Relaxed structures from a DFT study of an N vacancy near the interface of Si3N4 on the polar faces of GaN

They can include metastable forms and reference structures, such as a clean host or a free molecule. Learned potentials proposed many of the starting structures, and made any amorphous part.

A periodic cell (Ga75H21N145Si50, charge -1), relaxed in r2SCAN:
291
Lattice="11.4786 0 0 -0.4415 11.4701 0 -0.2932 -0.2245 23.9293" pbc="T T T"
H 7.243 10.343 0.012
N 10.175 1.286 0.461
N 0.047 6.665 0.536
N 9.196 4.467 0.675
N 1.705 0.468 0.842
N 7.013 2.006 0.803
N 3.864 2.755 0.842
N 0.781 3.608 0.838
N 6.148 5.023 0.769
N 2.183 8.891 0.823
N 10.554 9.675 0.774
N 4.336 11.127 0.785
N 3.071 5.809 0.865
N 8.317 7.397 0.906
N 5.277 8.113 0.888
N 7.435 10.442 1
Ga 8.757 2.548 1.243
Ga 10.149 7.875 1.329
Ga 9.247 11.01 1.305
Ga 6.554 0.311 1.45
Ga 3.396 0.937 1.441
Ga 0.424 1.719 1.354
Ga 5.71 3.21 1.404
Ga 10.964 4.914 1.41
Ga 4.765 6.296 1.412
Ga 1.794 7.061 1.355
Ga 0.855 10.216 1.372
Ga 2.599 4.117 1.461
Ga 7.86 5.605 1.457
Ga 7.014 8.653 1.542
Ga 3.931 9.375 1.482
N 0.365 1.761 3.333
N 8.806 2.529 3.266
N 10.975 4.853 3.334
N 1.698 7.109 3.344
N 10.112 7.866 3.299
N 9.228 10.957 3.29
N 6.544 0.217 3.401
N 3.484 0.967 3.397
N 5.663 3.281 3.367
N 2.578 4.022 3.405
N 7.882 5.573 3.378
N 4.821 6.337 3.382
N 7.01 8.633 3.45
N 3.917 9.384 3.404
N 0.822 10.142 3.35
Ga 1.691 0.467 3.977
Ga 10.099 1.255 3.982
Ga 7.022 2.017 3.955
Ga 3.909 2.751 4.021
Ga 0.809 3.528 3.991
Ga 9.219 4.288 3.977
Ga 6.109 5.049 4.015
Ga 3.029 5.826 3.977
Ga -0.047 6.621 4.008
Ga 8.358 7.356 4.01
Ga 5.236 8.104 4.049
Ga 2.127 8.88 4.012
Ga 10.537 9.664 3.965
Ga 7.465 10.445 4.001
Ga 4.352 11.176 4.049
N 10.093 1.222 5.946
N 7.007 1.988 5.926
N 0.809 3.51 5.946
N 9.214 4.275 5.927
N 3.019 5.808 5.941
N 10.527 9.648 5.926
N 1.687 0.456 5.951
N 3.902 2.743 5.971
N 6.113 5.034 5.955
N -0.068 6.585 5.956
N 8.341 7.347 5.952
N 5.225 8.1 5.984
N 2.128 8.878 5.96
N 7.454 10.415 5.953
N 4.342 11.161 5.993
Ga 6.559 0.208 6.596
Ga 3.443 0.965 6.618
Ga 0.378 1.728 6.617
Ga 8.764 2.488 6.58
Ga 5.672 3.242 6.587
Ga 2.576 4.023 6.592
Ga 10.979 4.787 6.584
Ga 7.883 5.552 6.557
Ga 4.782 6.301 6.591
Ga 1.71 7.089 6.591
Ga 10.101 7.879 6.598
Ga 7.001 8.626 6.575
Ga 3.889 9.373 6.608
Ga 0.805 10.15 6.615
Ga 9.215 10.909 6.607
N 8.753 2.47 8.528
N 5.659 3.219 8.535
N 2.571 4.001 8.547
N 10.985 4.769 8.533
N 7.871 5.544 8.491
N 4.779 6.274 8.535
N 1.709 7.078 8.532
N 10.099 7.888 8.546
N 6.985 8.612 8.517
N 3.875 9.344 8.545
N 6.54 0.178 8.556
N 3.434 0.95 8.57
N 0.38 1.705 8.586
N 0.801 10.13 8.583
N 9.206 10.888 8.566
Ga 9.196 4.271 9.117
Ga -0.064 6.58 9.131
Ga 8.323 7.332 9.114
Ga 5.216 8.069 9.134
Ga 10.08 1.202 9.201
Ga 6.986 1.962 9.187
Ga 3.889 2.731 9.216
Ga 0.829 3.487 9.232
Ga 6.116 4.999 9.15
Ga 3.004 5.782 9.191
Ga 2.117 8.85 9.234
Ga 7.436 10.382 9.193
Ga 4.308 11.126 9.176
Ga 1.695 0.417 9.285
Ga 10.535 9.661 9.295
N 9.182 4.282 11.034
N -0.074 6.59 11.044
N 8.322 7.331 11.024
N 10.056 1.193 11.138
N 6.119 4.952 11.097
N 2.991 5.766 11.129
N 5.213 8.022 11.063
N 4.263 11.069 11.107
N 6.982 1.932 11.15
N 3.882 2.722 11.167
N 0.821 3.477 11.219
N 2.114 8.818 11.194
N 7.414 10.364 11.16
N 1.695 0.378 11.253
N 10.53 9.7 11.325
Ga 10.948 4.809 11.623
Ga 6.458 0.13 11.718
Ga 8.768 2.509 11.711
Ga 7.86 5.564 11.697
Ga 4.779 6.224 11.697
Ga 10.072 7.851 11.723
Ga 6.972 8.549 11.683
Ga 5.652 3.182 11.777
Ga 1.665 7.019 11.8
Ga 3.907 9.262 11.756
Ga 3.459 0.927 11.867
Ga 0.345 1.665 11.863
Ga 2.586 4.016 11.922
Ga 9.112 10.957 11.901
Ga 0.888 10.072 12.073
H 3.641 1.043 13.437
H 0.251 1.438 13.397
N 6.096 -0.011 13.548
N 10.79 5.085 13.537
N 8.979 2.848 13.56
N 8.059 5.66 13.607
N 4.966 6.078 13.592
N 9.963 7.705 13.609
N 6.94 8.2 13.55
N 1.39 7.069 13.706
N 3.992 8.679 13.738
N 2.926 4.225 13.793
N 5.566 3.101 13.865
N 9.04 -0.087 13.962
H -0.035 4.408 13.977
H 6.534 3.365 14.086
Si 9.153 4.475 14.075
Si 8.344 7.311 14.103
H 4.202 9.604 14.144
N 1.377 9.755 14.064
Si -0.225 6.711 14.197
Si 5.442 7.59 14.187
Si 4.525 4.617 14.344
Si 2.303 8.31 14.497
Si 5.621 1.306 14.612
H 0.471 2.492 14.572
H 9.291 10.874 14.567
Si 6.954 11.142 14.617
Si 8.88 1.642 14.77
N 0.539 3.318 15.169
N 7.271 1.332 15.291
Si 2.153 3.844 15.27
Si 0.696 10.464 15.441
N 1.434 0.637 15.717
N 9.206 4.226 15.74
N 3.332 2.666 15.837
N 8.382 7.719 15.789
N 4.656 0.435 15.911
N -0.409 6.569 15.904
N 5.654 7.64 15.894
N 6.567 10.133 15.909
N 10.108 1.726 15.99
N 10.471 10.536 16.006
N 4.688 4.788 16.066
Si 10.613 3.353 16.215
N 2.784 8.003 16.157
Si 2.979 1.109 16.33
H 9.023 5.012 16.348
N 1.954 5.201 16.395
Si 7.03 8.549 16.418
Si -0.17 0.653 16.639
Si 9.839 7.526 16.688
Si 4.336 7.929 16.879
Si 5.266 10.845 16.924
Si 4.51 3.298 16.956
N 1.082 9.727 16.981
H 6.445 2.071 17.056
Si 0.49 5.692 17.125
Si 3.448 5.37 17.195
Si 10.892 9.458 17.382
N 4.196 9.574 17.525
N 11.054 4.181 17.63
N 5.701 2.362 17.696
Si 2.46 9.118 17.656
H 6.818 6.133 17.855
N 2.663 1.291 18.003
N 9.426 6.522 18.029
N 4.056 6.696 18.082
N 7.14 8.8 18.127
N 6.859 0.117 18.152
N 3.509 3.983 18.19
N 0.032 0.705 18.287
H 1.822 0.753 18.276
N 0.624 6.858 18.485
Si 7.971 6.098 18.77
Si 2.689 2.717 18.949
Si 7.445 10.407 18.857
Si 5.954 1.308 19.129
Si 10.051 3.954 19.071
N 9.566 2.32 19.311
N 8.369 4.546 19.345
Si 10.597 6.636 19.293
N 2.106 8.887 19.419
Si 10.386 0.832 19.493
N 9.034 10.773 19.482
H 8.615 2.313 19.659
Si 6.548 8.185 19.7
Si 10.363 9.54 19.66
Si 4.283 6.333 19.805
N 5.033 -0.014 19.976
N 1.328 3.064 19.987
N 10.97 5.099 20.025
Si 1.598 7.305 19.951
N 3.846 2.35 20.145
N 5.437 4.972 20.17
N 2.566 5.897 20.242
N 7.57 6.952 20.241
N 9.973 7.944 20.199
N 4.934 7.975 20.241
N 6.448 2.558 20.332
N 6.696 9.807 20.302
Si 7.112 4.165 20.419
N 2.2 0.363 20.576
Si 1.138 4.695 20.594
Si 1.773 10.118 20.685
Si 3.826 0.795 20.812
Si 4.928 3.421 20.752
Si 4.844 9.794 20.808
N 0.057 9.931 20.924
Si 1.16 1.631 21.077
N 11.023 0.981 21.234
Si 8.796 7.507 21.403
H -0.277 10.759 21.425
N 0.728 7.398 21.568
H 0.238 8.305 21.561
N 3.219 9.912 21.719
Si 7.334 10.17 21.895
N 8.395 0.372 22.139
N 7.38 4.386 22.168
N 0.79 4.87 22.307
N 9.584 6.115 22.325
N 8.304 8.846 22.306
N 4.554 3.687 22.416
N 5.609 10.202 22.409
H 7.581 0.899 22.475
N 4.145 0.992 22.492
Si 9.838 1.328 22.525
N 10.138 3.108 22.536
N 1.717 2.354 22.556
H 5.498 6.179 22.583
Si -0.139 6.282 22.627
Si 8.991 4.481 22.818
Si 5.808 4.78 22.946
Si 3.462 2.452 23.045
Si 0.41 3.401 23.039
Si 4.122 10.876 22.964
H 1.949 8.664 23.73
H 10.181 9.432 23.681
H 7.979 7.307 23.821
H 5.018 7.936 23.797

A periodic cell (Ga75H21N145Si50, net moment 1 μB), relaxed in r2SCAN:
291
Lattice="11.4786 0 0 -0.4415 11.4701 0 -0.2932 -0.2245 23.9293" pbc="T T T"
N 10.181 1.269 0.431
N 0.057 6.639 0.544
N 9.198 4.444 0.675
N 1.708 0.442 0.822
N 7.02 1.98 0.782
N 3.866 2.733 0.829
N 0.785 3.584 0.838
N 6.155 4.998 0.751
N 2.188 8.87 0.828
N 10.563 9.65 0.774
N 4.349 11.11 0.784
N 3.075 5.787 0.853
N 8.326 7.373 0.891
N 5.277 8.09 0.876
N 7.452 10.412 0.958
Ga 8.759 2.524 1.25
Ga 10.166 7.853 1.343
Ga 9.259 10.996 1.297
Ga 3.396 0.917 1.441
Ga 0.43 1.694 1.352
Ga 5.715 3.184 1.4
Ga 10.97 4.887 1.419
Ga 4.768 6.27 1.408
Ga 1.809 7.042 1.367
Ga 0.866 10.196 1.388
Ga 6.568 0.289 1.451
Ga 2.607 4.098 1.464
Ga 7.858 5.574 1.47
Ga 7.012 8.633 1.527
Ga 3.935 9.355 1.484
N 0.37 1.746 3.326
N 8.81 2.515 3.261
N 10.978 4.839 3.336
N 1.704 7.096 3.346
N 10.115 7.853 3.297
N 9.232 10.946 3.275
N 6.553 0.202 3.393
N 3.487 0.953 3.391
N 5.669 3.265 3.358
N 2.584 4.008 3.402
N 7.885 5.559 3.379
N 4.827 6.322 3.375
N 7.017 8.619 3.43
N 3.923 9.371 3.401
N 0.828 10.13 3.354
Ga 1.695 0.457 3.986
Ga 10.104 1.243 3.984
Ga 7.026 2.003 3.96
Ga 3.914 2.738 4.023
Ga 0.815 3.513 3.995
Ga 9.223 4.274 3.983
Ga 6.11 5.034 4.018
Ga 3.035 5.812 3.983
Ga -0.041 6.608 4.014
Ga 8.361 7.344 4.013
Ga 5.243 8.09 4.046
Ga 2.134 8.868 4.018
Ga 10.542 9.655 3.967
Ga 7.472 10.431 3.999
Ga 4.357 11.164 4.049
N 10.096 1.219 5.944
N 7.011 1.984 5.924
N 0.811 3.506 5.946
N 9.217 4.271 5.928
N 3.023 5.804 5.942
N 8.344 7.344 5.949
N 10.53 9.646 5.924
N 7.458 10.41 5.947
N 1.691 0.455 5.953
N 3.906 2.739 5.97
N 6.116 5.029 5.954
N -0.065 6.582 5.956
N 5.23 8.095 5.978
N 2.132 8.874 5.962
N 4.347 11.158 5.989
Ga 6.563 0.204 6.597
Ga 3.448 0.962 6.62
Ga 0.381 1.726 6.624
Ga 8.767 2.486 6.585
Ga 5.676 3.239 6.591
Ga 2.579 4.019 6.596
Ga 10.982 4.785 6.589
Ga 7.885 5.55 6.561
Ga 4.786 6.298 6.595
Ga 1.714 7.086 6.594
Ga 10.104 7.878 6.6
Ga 7.004 8.623 6.577
Ga 3.895 9.369 6.609
Ga 0.809 10.148 6.62
Ga 9.218 10.908 6.609
N 8.755 2.48 8.532
N 5.662 3.225 8.537
N 2.572 4.007 8.549
N 10.986 4.777 8.535
N 7.874 5.552 8.493
N 4.782 6.28 8.537
N 1.711 7.083 8.533
N 10.1 7.896 8.546
N 6.987 8.618 8.516
N 3.88 9.348 8.545
N 6.542 0.183 8.555
N 3.437 0.955 8.571
N 0.382 1.712 8.593
N 0.805 10.138 8.586
N 9.208 10.898 8.566
Ga 9.198 4.283 9.125
Ga -0.062 6.589 9.134
Ga 8.324 7.342 9.117
Ga 5.221 8.074 9.139
Ga 10.08 1.212 9.205
Ga 6.988 1.967 9.19
Ga 3.891 2.737 9.214
Ga 0.828 3.498 9.239
Ga 6.119 5.006 9.154
Ga 3.006 5.789 9.193
Ga 2.121 8.855 9.233
Ga 7.438 10.387 9.193
Ga 4.311 11.13 9.176
Ga 1.698 0.426 9.291
Ga 10.537 9.67 9.294
N 9.183 4.308 11.044
N -0.075 6.612 11.048
N 8.321 7.353 11.027
N 10.052 1.217 11.143
N 6.122 4.967 11.101
N 2.992 5.781 11.132
N 5.217 8.033 11.07
N 4.263 11.078 11.108
N 6.982 1.943 11.154
N 3.883 2.735 11.165
N 0.816 3.5 11.228
N 2.119 8.827 11.191
N 7.414 10.377 11.159
N 1.701 0.398 11.268
N 10.533 9.722 11.321
Ga 10.947 4.839 11.639
Ga 6.46 0.139 11.717
Ga 8.763 2.536 11.713
Ga 7.857 5.592 11.707
Ga 4.78 6.236 11.702
Ga 10.07 7.874 11.722
Ga 6.973 8.566 11.695
Ga 5.653 3.197 11.773
Ga 1.664 7.032 11.805
Ga 3.908 9.27 11.757
Ga 3.47 0.944 11.863
Ga 0.342 1.686 11.863
Ga 2.588 4.031 11.915
Ga 9.109 10.978 11.895
Ga 0.894 10.083 12.064
H 3.723 1.088 13.443
H 0.226 1.472 13.398
N 6.077 -0.024 13.546
N 8.941 2.902 13.567
N 10.778 5.145 13.561
N 8.055 5.718 13.618
N 4.974 6.087 13.6
N 9.962 7.763 13.61
N 6.938 8.239 13.573
N 1.391 7.081 13.713
N 4 8.678 13.746
N 2.936 4.231 13.787
N 5.558 3.109 13.858
N 9.009 -0.046 13.958
H -0.038 4.473 13.987
N 1.421 9.762 14.04
H 6.529 3.353 14.088
Si 9.138 4.528 14.081
Si 8.356 7.367 14.125
H 4.207 9.609 14.141
Si -0.233 6.782 14.219
Si 5.444 7.599 14.194
Si 4.535 4.622 14.34
H 0.445 2.554 14.509
Si 2.315 8.318 14.493
H 9.286 10.916 14.549
Si 5.567 1.299 14.58
Si 6.932 11.152 14.621
Si 8.828 1.675 14.747
N 0.535 3.346 15.151
N 7.227 1.346 15.286
Si 2.151 3.863 15.252
Si 0.701 10.45 15.395
N 1.421 0.655 15.632
N 3.311 2.669 15.839
N 9.208 4.302 15.751
N 8.403 7.789 15.815
N 10.483 10.548 15.827
N 4.616 0.422 15.907
N -0.392 6.724 15.946
N 5.638 7.647 15.91
N 6.542 10.146 15.922
N 10.072 1.791 15.968
N 4.691 4.777 16.071
Si 10.613 3.415 16.188
N 2.76 8.043 16.174
Si 2.942 1.109 16.297
H 9.09 5.126 16.326
Si -0.205 0.663 16.435
N 1.96 5.23 16.365
Si 7.013 8.561 16.419
Si 9.859 7.706 16.763
Si 4.313 7.942 16.895
Si 5.228 10.839 16.918
H 6.392 2.026 17.03
Si 4.496 3.287 16.952
N 1.066 9.817 16.998
Si 0.513 5.762 17.1
Si 3.445 5.367 17.183
Si 10.858 9.861 17.537
N 11.079 4.239 17.601
N 4.179 9.574 17.568
N 5.672 2.331 17.694
Si 2.412 9.144 17.664
H 6.833 6.147 17.88
N 2.566 1.309 17.965
N -0.196 0.257 18.11
N 9.445 6.598 18.056
N 4.041 6.688 18.086
N 7.118 8.784 18.137
N 6.862 0.112 18.157
N 3.485 3.974 18.183
H 1.91 0.623 18.325
N 0.683 6.852 18.496
H 8.78 2.223 18.681
Si 8.003 6.089 18.771
Si 2.654 2.716 18.935
Si 7.404 10.378 18.866
Si 5.938 1.28 19.126
Si 10.105 3.96 19.051
N 9.666 2.284 19.177
N 8.393 4.516 19.313
Si 10.656 6.653 19.27
Si 10.363 0.74 19.46
N 2.04 8.906 19.472
Si 6.524 8.156 19.696
N 8.945 10.757 19.652
Si 4.281 6.287 19.797
N 4.997 -0.042 19.963
N 1.281 3.039 19.966
N 10.982 5.104 20.026
Si 1.619 7.289 19.976
N 3.795 2.328 20.142
N 5.449 4.937 20.148
N 6.417 2.517 20.318
N 2.576 5.861 20.253
N 7.579 6.947 20.266
N 4.92 7.933 20.254
N 10.079 7.881 20.273
N 6.633 9.784 20.295
Si 7.136 4.087 20.391
N 2.146 0.314 20.554
Si 1.142 4.681 20.595
Si 9.931 9.539 20.582
Si 4.912 3.394 20.727
Si 3.785 0.763 20.793
Si 4.81 9.762 20.799
Si 1.72 10.076 20.771
Si 1.138 1.615 21.068
N 10.988 0.991 21.172
N 0.023 9.908 21.331
Si 8.853 7.394 21.362
N 0.798 7.349 21.621
H 0.353 8.27 21.697
N 3.216 9.889 21.749
Si 7.317 10.306 21.809
N 8.665 9.115 21.909
H -0.097 10.719 21.932
N 8.341 0.459 22.137
N 7.393 4.338 22.144
N 0.794 4.836 22.308
N 4.552 3.66 22.397
N 9.579 6.094 22.354
N 5.631 10.184 22.401
N 4.123 0.962 22.471
Si 9.823 1.353 22.499
N 1.706 2.321 22.544
N 10.147 3.104 22.526
H 7.558 0.966 22.57
H 5.529 6.147 22.56
Si -0.104 6.253 22.657
Si 8.986 4.44 22.828
Si 5.815 4.743 22.928
Si 3.462 2.429 23.035
Si 0.416 3.377 23.047
Si 4.128 10.864 22.971
H 1.953 8.641 23.735
H 10.249 9.42 23.681
H 8.004 7.139 23.804
H 4.996 7.906 23.785
H 6.928 10.127 23.902

A periodic cell (Ga75H21N145Si50, charge +1), relaxed in r2SCAN:
291
Lattice="11.4786 0 0 -0.4415 11.4701 0 -0.2932 -0.2245 23.9293" pbc="T T T"
H 7.222 10.348 0
N 10.19 1.27 0.451
N 0.06 6.626 0.55
N 9.207 4.461 0.68
N 6.153 4.993 0.748
N 1.713 0.431 0.838
N 7.029 1.983 0.791
N 3.881 2.726 0.848
N 2.192 8.865 0.843
N 10.569 9.647 0.804
N 4.356 11.108 0.807
N 0.794 3.571 0.877
N 3.085 5.784 0.883
N 8.329 7.377 0.89
N 5.284 8.09 0.89
N 7.457 10.416 0.982
Ga 8.766 2.536 1.258
Ga 10.173 7.842 1.346
Ga 9.265 10.994 1.315
Ga 0.439 1.688 1.374
Ga 5.725 3.186 1.412
Ga 10.981 4.89 1.431
Ga 4.776 6.271 1.42
Ga 1.807 7.034 1.371
Ga 0.872 10.187 1.411
Ga 6.575 0.294 1.469
Ga 3.398 0.912 1.46
Ga 2.615 4.094 1.48
Ga 7.858 5.578 1.467
Ga 7.018 8.632 1.539
Ga 3.938 9.349 1.499
N 0.372 1.743 3.345
N 8.812 2.52 3.27
N 10.114 7.853 3.306
N 9.233 10.949 3.291
N 6.553 0.207 3.409
N 3.486 0.954 3.407
N 5.671 3.268 3.369
N 2.586 4.007 3.419
N 10.979 4.839 3.351
N 7.883 5.561 3.381
N 4.83 6.325 3.388
N 1.703 7.097 3.356
N 7.018 8.622 3.442
N 3.922 9.373 3.415
N 0.829 10.131 3.374
Ga 1.695 0.457 4
Ga 10.104 1.246 3.992
Ga 7.028 2.008 3.966
Ga 3.915 2.739 4.031
Ga 0.815 3.514 4.002
Ga 9.223 4.279 3.986
Ga 6.111 5.036 4.023
Ga 3.034 5.815 3.982
Ga -0.042 6.609 4.019
Ga 8.36 7.345 4.015
Ga 2.134 8.866 4.026
Ga 10.54 9.655 3.973
Ga 7.472 10.434 4.005
Ga 5.243 8.093 4.052
Ga 4.356 11.166 4.057
N 7.007 1.99 5.932
N 9.211 4.276 5.936
N 3.016 5.809 5.946
N 10.525 9.652 5.934
N 1.686 0.46 5.969
N 10.092 1.226 5.955
N 3.901 2.743 5.98
N 0.807 3.51 5.959
N 6.111 5.033 5.963
N -0.07 6.587 5.965
N 8.338 7.348 5.955
N 5.223 8.102 5.985
N 2.126 8.88 5.972
N 7.453 10.418 5.957
N 4.341 11.165 6
Ga 6.556 0.211 6.597
Ga 3.442 0.968 6.626
Ga 0.376 1.731 6.628
Ga 8.761 2.49 6.584
Ga 5.669 3.241 6.59
Ga 2.575 4.026 6.595
Ga 10.977 4.79 6.586
Ga 7.879 5.554 6.558
Ga 4.777 6.304 6.587
Ga 1.709 7.091 6.593
Ga 10.099 7.883 6.594
Ga 6.996 8.63 6.57
Ga 3.888 9.377 6.608
Ga 0.804 10.154 6.621
Ga 9.214 10.915 6.609
N 8.743 2.482 8.537
N 5.649 3.225 8.541
N 10.977 4.785 8.542
N 7.862 5.557 8.498
N 4.765 6.289 8.531
N 1.701 7.093 8.537
N 10.091 7.906 8.544
N 6.971 8.63 8.513
N 3.866 9.361 8.548
N 6.53 0.194 8.561
N 3.425 0.964 8.585
N 0.372 1.72 8.607
N 2.564 4.016 8.554
N 0.797 10.151 8.596
N 9.2 10.91 8.573
Ga 9.188 4.282 9.107
Ga 6.095 5.012 9.128
Ga -0.071 6.6 9.121
Ga 8.312 7.356 9.091
Ga 5.202 8.082 9.122
Ga 10.07 1.225 9.207
Ga 6.977 1.974 9.191
Ga 3.878 2.747 9.214
Ga 0.823 3.506 9.23
Ga 2.993 5.798 9.19
Ga 2.109 8.866 9.229
Ga 7.426 10.399 9.176
Ga 4.3 11.14 9.173
Ga 1.689 0.438 9.297
Ga 10.529 9.679 9.279
N 9.17 4.301 11.038
N -0.089 6.625 11.044
N 8.3 7.371 11.006
N 6.087 4.972 11.074
N 2.971 5.794 11.137
N 5.187 8.044 11.056
N 7.405 10.391 11.147
N 4.25 11.091 11.113
N 10.038 1.236 11.162
N 6.968 1.952 11.171
N 3.862 2.749 11.176
N 0.806 3.514 11.227
N 2.098 8.845 11.195
N 1.691 0.419 11.298
N 10.523 9.732 11.32
Ga 10.938 4.848 11.593
Ga 7.825 5.593 11.608
Ga 6.451 0.14 11.717
Ga 8.74 2.543 11.722
Ga 4.762 6.247 11.691
Ga 10.051 7.886 11.692
Ga 6.938 8.585 11.651
Ga 5.633 3.211 11.769
Ga 1.651 7.051 11.798
Ga 3.888 9.283 11.751
Ga 3.471 0.959 11.855
Ga 0.331 1.711 11.871
Ga 2.569 4.049 11.923
Ga 9.102 10.982 11.86
Ga 0.877 10.099 12.059
H 0.191 1.549 13.414
N 6.073 -0.065 13.544
H 3.825 1.117 13.463
N 10.754 5.159 13.533
N 8.004 5.706 13.51
N 6.883 8.269 13.531
N 8.912 2.934 13.628
N 4.953 6.099 13.592
N 9.909 7.756 13.59
N 1.362 7.117 13.716
N 3.962 8.695 13.748
N 5.528 3.115 13.845
N 2.898 4.259 13.806
N 9.004 -0.028 13.977
H -0.056 4.498 13.962
Si 9.124 4.577 13.978
Si 8.269 7.358 13.999
H 6.5 3.346 14.074
H 4.183 9.626 14.138
N 1.392 9.79 14.059
Si -0.252 6.807 14.184
Si 5.398 7.619 14.187
Si 4.512 4.635 14.336
Si 5.498 1.265 14.541
H 0.386 2.629 14.522
Si 2.294 8.345 14.512
H 9.269 10.911 14.535
Si 6.915 11.136 14.633
Si 8.795 1.659 14.752
N 0.492 3.414 15.174
N 7.193 1.343 15.267
Si 2.136 3.899 15.287
Si 0.693 10.493 15.405
N 1.351 0.712 15.621
N 8.267 7.518 15.726
N 3.281 2.671 15.842
N 9.177 4.66 15.779
N 4.593 0.397 15.9
N -0.434 6.601 15.906
N 5.591 7.663 15.901
N 6.583 10.113 15.935
N 10.466 10.546 15.915
N 10.006 1.888 16.025
H 8.302 4.26 16.135
N 4.689 4.773 16.064
Si 10.617 3.498 16.234
N 2.721 8.06 16.192
Si 2.921 1.106 16.289
N 1.962 5.243 16.434
Si 9.411 6.463 16.373
Si 7.011 8.496 16.432
Si 11.233 0.722 16.459
Si 4.509 3.273 16.931
Si 4.282 7.942 16.904
Si 5.238 10.821 16.945
H 6.403 1.98 17.015
N 1.122 9.915 17.017
Si 3.468 5.353 17.223
Si 0.513 5.778 17.18
N 11.041 4.314 17.629
N 4.172 9.563 17.591
Si -0.523 10.019 17.564
N 5.695 2.326 17.666
Si 2.409 9.145 17.715
N 2.577 1.277 17.953
H 6.871 6.135 18.016
N 9.38 6.724 18.023
N 4.057 6.689 18.093
N 7.141 8.782 18.145
N 6.837 0.107 18.178
N -0.208 0.254 18.151
N 3.528 3.945 18.188
H 2.011 0.559 18.384
N 0.597 6.968 18.451
H 8.865 2.285 18.633
Si 10.567 7.827 18.603
Si 2.75 2.66 18.944
Si 8.063 6.115 18.9
Si 7.414 10.394 18.89
Si 5.864 1.307 19.157
N 9.727 2.336 19.169
Si 10.196 4.046 19.188
N 8.453 4.543 19.367
Si 10.359 0.8 19.522
N 1.943 8.903 19.506
Si 6.559 8.164 19.718
N 8.982 10.797 19.694
Si 4.264 6.301 19.817
N 5.018 -0.136 19.993
N 4.03 2.191 19.996
N 1.487 2.972 20.049
Si 1.468 7.24 19.993
N 5.457 4.939 20.159
N -0.345 4.976 20.152
N 2.548 5.88 20.215
N 10.072 8.15 20.181
N 6.494 2.518 20.328
N 7.646 6.997 20.327
N 4.95 7.933 20.266
N 6.689 9.776 20.33
Si 7.185 4.08 20.418
N 2.175 0.288 20.571
Si 1.194 4.624 20.643
Si 4.97 3.375 20.722
Si 3.825 0.696 20.81
Si 4.83 9.726 20.834
Si 9.891 9.71 20.826
Si 1.731 10.051 20.843
Si 1.183 1.591 21.108
N 11.005 1.012 21.197
Si 8.976 7.428 21.33
N 0.04 9.961 21.488
N 0.765 7.365 21.647
H 0.346 8.288 21.773
N 3.228 9.855 21.797
Si 7.313 10.315 21.864
N 8.688 9.145 22.02
N 8.351 0.47 22.163
N 7.407 4.357 22.162
H 0.03 10.717 22.168
N 9.627 6.117 22.326
N 4.545 3.633 22.375
N 0.917 4.83 22.397
N 5.641 10.164 22.432
N 4.141 0.947 22.48
Si 9.834 1.377 22.539
H 7.567 0.99 22.58
N 1.717 2.276 22.601
N 10.17 3.118 22.563
H 5.499 6.137 22.558
Si -0.067 6.215 22.643
Si 9.009 4.462 22.831
Si 5.808 4.739 22.924
Si 4.136 10.848 23.002
Si 3.471 2.409 23.06
Si 0.45 3.378 23.085
H 10.257 9.417 23.713
H 8.002 7.152 23.802
H 5 7.904 23.799
H 1.955 8.637 23.75
